Relaxed point defects in Se2O5 (P21/c)

Each is one defect in a periodic cell, named by the atoms that it adds and removes. Nearby atoms may have rearranged, and its site needn't be the most stable one. Unless it was free, the lattice is the bulk crystal's, which may come from another functional.

Nb in place of one Se atom (NbO80Se31, charge +3), loosely relaxed in r2SCAN+rVV10:
112
Lattice="8.9885 -6.9557 -0.0303 8.9885 6.9557 -0.0303 -0.5154 0 13.5801" pbc="T T T"
O 10.097 -5.908 0.167
O 14.594 1.196 0.437
O 5.051 1.359 0.44
O 9.924 1.776 0.419
O 8.841 -5.726 0.54
Nb 9.804 -4.058 1.341
O 7.788 -3.53 1.342
O 11.938 -4.09 1.362
O 12.704 2.956 1.484
Se 7.943 -1.855 1.672
Se 4.073 1.618 1.698
Se 13.643 1.641 1.67
Se 8.981 1.793 1.742
O 7.909 3.187 1.675
O 9.691 -2.079 1.817
Se 12.807 -1.436 1.845
Se 3.69 -1.691 1.895
O 14.392 -1.633 1.92
O 5.283 -1.521 1.938
Se 8.296 4.983 1.918
O 12.474 0.385 2.011
O 7.983 0.56 2.041
O 9.894 5.095 2.001
O 3.106 0.305 2.131
O 9.745 -4.814 3.002
O 14.639 1.678 3.043
O 10.056 2.033 3.034
O 5.057 2.097 2.958
O 3.215 -1.957 3.66
O 12.256 -1.78 3.696
O 7.773 4.962 3.725
O 7.749 -2.069 3.886
O 5.395 -3.177 4.72
O 7.927 1.931 4.849
O 12.425 1.85 4.775
Se 9.466 -4.991 4.916
Se 9.525 1.942 4.927
Se 14.017 1.928 4.909
O 5.333 3.821 4.902
O 7.867 -5.019 4.952
Se 4.294 -1.893 5.034
O 5.16 -0.537 5.033
Se 4.845 2.052 5.001
O 9.963 3.781 4.953
O 9.902 -3.181 5.15
Se 13.262 -1.767 5.083
O 14.288 -0.522 5.114
O 3.248 2.016 5.085
Se 8.788 5.017 5.126
Se 8.748 -1.89 5.163
O 0.631 -0.569 5.252
O 9.63 -0.558 5.321
O 3.321 -2.238 6.279
O 12.269 -2.031 6.336
O 7.728 4.626 6.305
O 7.688 -2.17 6.498
O 14.14 2.365 7.217
O 9.712 -4.979 7.252
O 9.722 2.109 7.293
O 5.174 2.357 7.257
O 7.671 0.409 8.11
O 12.259 0.627 8.304
O 3.224 0.653 8.299
Se 8.582 -5.196 8.395
Se 8.009 -1.936 8.36
O 16.66 0.44 8.435
Se 8.69 1.63 8.449
O 9.598 -1.875 8.462
Se 4.13 1.973 8.462
Se 13.163 1.955 8.452
Se 7.938 4.799 8.542
O 7.599 -3.85 8.631
Se 3.504 -1.866 8.642
O 9.524 4.98 8.573
O 5.102 -1.81 8.695
Se 12.484 -1.807 8.675
O 14.083 -1.8 8.72
O 12.051 -3.683 8.769
O 12.078 3.234 8.832
O 7.69 2.937 8.948
O 9.734 -5.152 9.816
O 9.667 1.256 9.822
O 14.233 1.886 9.805
O 5.15 1.897 9.856
O 7.44 5.119 10.426
O 2.985 -1.589 10.454
O 11.997 -1.589 10.54
O 7.71 -2.243 10.876
O 0.671 -0.495 11.198
Se 9.277 -5.741 11.43
O 5.035 -0.196 11.52
O 14.188 -0.237 11.474
O 7.676 -5.572 11.57
Se 4.568 1.617 11.636
O 12.153 1.628 11.616
Se 13.755 1.611 11.624
O 2.956 1.674 11.553
O 9.608 3.836 11.592
Se 9.215 1.321 11.686
O 7.622 1.376 11.662
Se 8.58 5.077 11.668
Se 3.969 -1.534 11.857
Se 13.097 -1.52 11.857
O 4.941 -2.808 12.024
O 9.628 -0.627 12.019
O 5.007 4.101 12.011
Se 8.507 -1.879 12.221
O 9.341 -3.191 12.855
O 7.838 5.48 13.039
O 2.952 -1.159 13.065
O 12.16 -1.116 13.128
O 7.424 -1.299 13.416

Nb in place of one Se atom (NbO80Se31, atomic moments summing to 0.8 μB), loosely relaxed in r2SCAN+rVV10:
112
Lattice="8.9885 -6.9557 -0.0303 8.9885 6.9557 -0.0303 -0.5154 0 13.5801" pbc="T T T"
O 10.249 -5.004 0.194
O 9.891 1.044 0.469
O 5.341 1.115 0.506
O 14.394 1.128 0.458
Se 8.99 -5.456 1.429
O 7.987 -4.176 1.528
O 7.96 2.687 1.605
O 12.49 2.774 1.642
Se 8.892 1.382 1.71
Se 13.43 1.464 1.715
Se 4.433 1.443 1.807
O 3.56 2.796 1.804
Se 8.194 5.315 1.848
Se 8.249 -1.819 1.864
O 9.851 -1.845 1.912
Se 3.7 -1.689 1.921
O 5.301 -1.734 1.934
Se 12.736 -1.675 1.869
O 14.335 -1.729 1.886
O 9.812 5.301 1.867
O 7.849 0.063 2.037
O 16.755 0.061 2.096
O 3.31 0.169 2.107
O 12.349 0.17 2.065
O 10.024 -5.4 2.857
O 9.958 1.436 3.078
O 14.502 1.486 3.069
O 5.517 1.385 3.151
O 7.744 -2.045 3.668
O 3.222 -1.943 3.74
O 12.247 -1.918 3.682
O 7.709 4.9 3.726
Se 9.524 -5.239 4.646
O 9.921 -3.357 4.578
O 5.362 3.595 4.648
O 7.923 -5.254 4.675
O 5.36 -3.336 4.653
O 9.865 3.582 4.688
O 3.408 1.671 4.906
Se 5.007 1.748 4.941
O 7.866 1.694 4.862
O 12.411 1.674 4.86
Se 9.469 1.754 4.876
Se 14.011 1.766 4.873
Se 8.835 -2.103 5.008
Se 13.319 -2.04 5.027
Se 8.768 4.882 5.049
Se 4.299 -2.047 5.082
O 5.249 -0.751 5.232
O 9.728 -0.771 5.162
O 14.283 -0.754 5.167
O 9.708 6.191 5.165
O 7.845 -2.488 6.242
O 3.328 -2.435 6.322
O 12.334 -2.402 6.263
O 7.838 4.511 6.336
O 9.754 -4.546 7.135
O 9.643 2.328 7.319
O 14.199 2.453 7.262
O 5.145 2.4 7.355
O 7.837 -6.22 8.239
Se 8.812 -4.937 8.387
O 7.655 0.737 8.45
O 3.161 0.771 8.432
O 12.288 0.76 8.353
Se 8.014 -1.833 8.516
Se 8.637 2.015 8.545
Se 4.093 2.081 8.539
Se 13.227 2.066 8.496
O 9.609 -1.681 8.561
Se 12.496 -1.707 8.585
O 14.095 -1.695 8.648
Se 8.04 5.192 8.615
O 9.64 5.225 8.632
Se 3.473 -1.772 8.654
O 5.069 -1.663 8.727
O 7.701 -3.644 8.787
O 12.044 -3.547 8.858
O 12.132 3.343 8.902
O 7.628 3.359 8.948
O 9.762 -5.009 9.772
O 9.687 1.902 9.922
O 14.27 1.988 9.867
O 5.078 2.036 9.974
O 7.528 -1.586 10.396
O 11.978 -1.371 10.394
O 7.575 5.592 10.438
O 2.901 -1.47 10.467
O 9.637 -0.268 11.519
O 4.946 -0.058 11.494
O 14.127 -0.114 11.477
O 12.126 1.771 11.613
O 9.607 -2.889 11.692
Se 8.583 -1.573 11.728
O 0.644 -0.1 11.712
Se 4.541 1.75 11.733
O 7.586 1.684 11.689
Se 9.184 1.673 11.721
Se 13.727 1.725 11.68
O 2.913 1.82 11.702
O 7.696 -5.029 11.84
Nb 9.424 -5.029 11.795
O 13.909 -2.735 11.827
Se 3.93 -1.429 11.84
Se 13.007 -1.396 11.774
Se 8.577 5.537 11.835
O 4.94 -2.683 11.909
O 9.465 4.177 11.873
O 7.63 -1.483 13.024
O 12.031 -1.082 13.026
O 2.968 -1.12 13.102
O 7.555 5.843 13.064

Nb in place of one Se atom (NbO80Se31, charge +2, atomic moments summing to 0.8 μB), loosely relaxed in r2SCAN+rVV10:
112
Lattice="8.9885 -6.9557 -0.0303 8.9885 6.9557 -0.0303 -0.5154 0 13.5801" pbc="T T T"
O 9.916 -5.95 0.412
O 14.615 1.223 0.437
O 5.016 1.401 0.375
O 9.861 2.283 0.396
O 8.641 -5.774 0.728
O 11.861 -4.084 1.245
Nb 9.681 -4.07 1.382
O 7.718 -3.465 1.498
Se 4.036 1.693 1.618
O 12.766 2.992 1.568
Se 7.962 -1.762 1.678
O 7.93 0.744 1.713
Se 13.666 1.654 1.676
Se 8.945 1.993 1.698
O 9.688 -2.026 1.777
Se 12.805 -1.414 1.842
Se 3.724 -1.564 1.924
O 14.393 -1.593 1.922
O 12.463 0.402 1.947
O 5.317 -1.403 1.985
O 7.888 3.352 2.03
Se 8.302 5.16 2.01
O 9.9 5.261 2.042
O 3.13 0.35 2.138
O 4.996 2.241 2.871
O 10.046 1.884 3.012
O 9.797 -4.746 3.054
O 14.659 1.588 3.058
O 3.228 -1.841 3.688
O 12.269 -1.689 3.737
O 7.8 5.339 3.806
O 7.803 -1.786 4.02
O 5.395 -3.165 4.637
O 12.452 1.827 4.755
O 7.926 1.852 4.794
O 9.887 3.808 4.756
O 7.898 -4.989 4.937
Se 9.522 1.926 4.862
Se 14.042 1.924 4.893
Se 4.861 2.086 4.926
O 5.358 3.858 4.854
Se 9.498 -4.948 4.972
O 9.932 -3.111 5.123
Se 4.306 -1.9 5.061
Se 13.282 -1.744 5.11
O 3.269 2.05 5.055
O 5.159 -0.542 5.188
O 14.305 -0.501 5.229
Se 8.811 5.065 5.194
Se 8.79 -1.83 5.307
O 0.705 -0.584 5.53
O 9.658 -0.525 5.681
O 3.323 -2.35 6.267
O 7.755 4.519 6.313
O 12.303 -2.089 6.355
O 7.73 -2.3 6.601
O 9.699 -4.812 7.172
O 5.226 2.386 7.171
O 14.118 2.363 7.207
O 9.713 2.171 7.27
O 16.612 0.406 7.948
O 7.709 0.42 8.129
O 3.304 0.613 8.121
O 12.224 0.603 8.247
Se 8.596 -5.302 8.27
Se 8.681 1.677 8.417
Se 4.202 1.924 8.371
Se 13.144 1.916 8.431
Se 8.036 -2.092 8.471
O 9.625 -1.987 8.58
Se 3.511 -1.892 8.633
Se 7.926 4.856 8.554
O 9.512 5.049 8.591
Se 12.48 -1.865 8.677
O 5.11 -1.847 8.669
O 14.077 -1.803 8.737
O 7.646 -3.975 8.756
O 12.116 -3.755 8.761
O 7.689 2.982 8.927
O 12.092 3.204 8.879
O 9.699 -5.626 9.587
O 5.249 1.774 9.732
O 9.678 1.356 9.823
O 14.226 1.766 9.764
O 3.016 -1.547 10.432
O 7.445 5.114 10.444
O 11.981 -1.641 10.545
O 7.653 -2.295 10.909
Se 9.231 -5.805 11.36
O 7.631 -5.735 11.391
O 3.07 1.562 11.388
O 0.675 -0.651 11.487
O 5.145 -0.278 11.528
O 14.184 -0.314 11.499
Se 4.667 1.555 11.543
O 9.584 3.702 11.472
O 7.617 1.505 11.613
Se 9.211 1.503 11.621
Se 13.758 1.546 11.592
O 12.156 1.554 11.59
Se 8.566 4.975 11.704
Se 4.023 -1.567 11.831
O 4.916 -2.902 11.944
Se 13.077 -1.581 11.866
O 4.967 4.029 12.017
O 9.561 -0.678 12.069
Se 8.481 -1.916 12.239
O 9.213 -3.277 12.9
O 3.04 -1.183 13.062
O 12.143 -1.17 13.142
O 7.761 5.128 13.088
O 7.321 -1.379 13.422
